Relaxed crystal structures

YbAuSi (Imm2), relaxed in r2SCAN:
{"group": "Imm2", "cell": {"a": 4.4, "b": 7.039, "c": 7.563}, "sites": [["Yb", "2a", 0, 0, 0], ["Yb", "2b", 0, 0.5, 0.07], ["Au", "4d", 0, 0.2231, 0.3706], ["Si", "4d", 0, 0.3165, 0.7014]]}

YbBe2Si2 (I4/mmm), relaxed in r2SCAN:
{"group": "I4/mmm", "cell": {"a": 3.868, "c": 9.598}, "sites": [["Yb", "2a", 0, 0, 0], ["Be", "4d", 0, 0.5, 0.25], ["Si", "4e", 0, 0, 0.3774]]}

YbBe2Si2 (C2/m), relaxed in r2SCAN:
{"group": "I2/m", "cell": {"a": 3.914, "b": 3.851, "c": 9.516, "beta": 88.26}, "sites": [["Yb", "2a", 0, 0, 0], ["Be", "4i", 0.5483, 0, 0.252], ["Si", "4i", 0.0345, 0, 0.375]]}

YbCoSi3 (I4mm), relaxed in r2SCAN:
{"group": "I4mm", "cell": {"a": 3.988, "c": 9.553}, "sites": [["Yb", "2a", 0, 0, 0], ["Co", "2a", 0, 0, 0.6557], ["Si", "2a", 0, 0, 0.4268], ["Si", "4b", 0, 0.5, 0.2573]]}
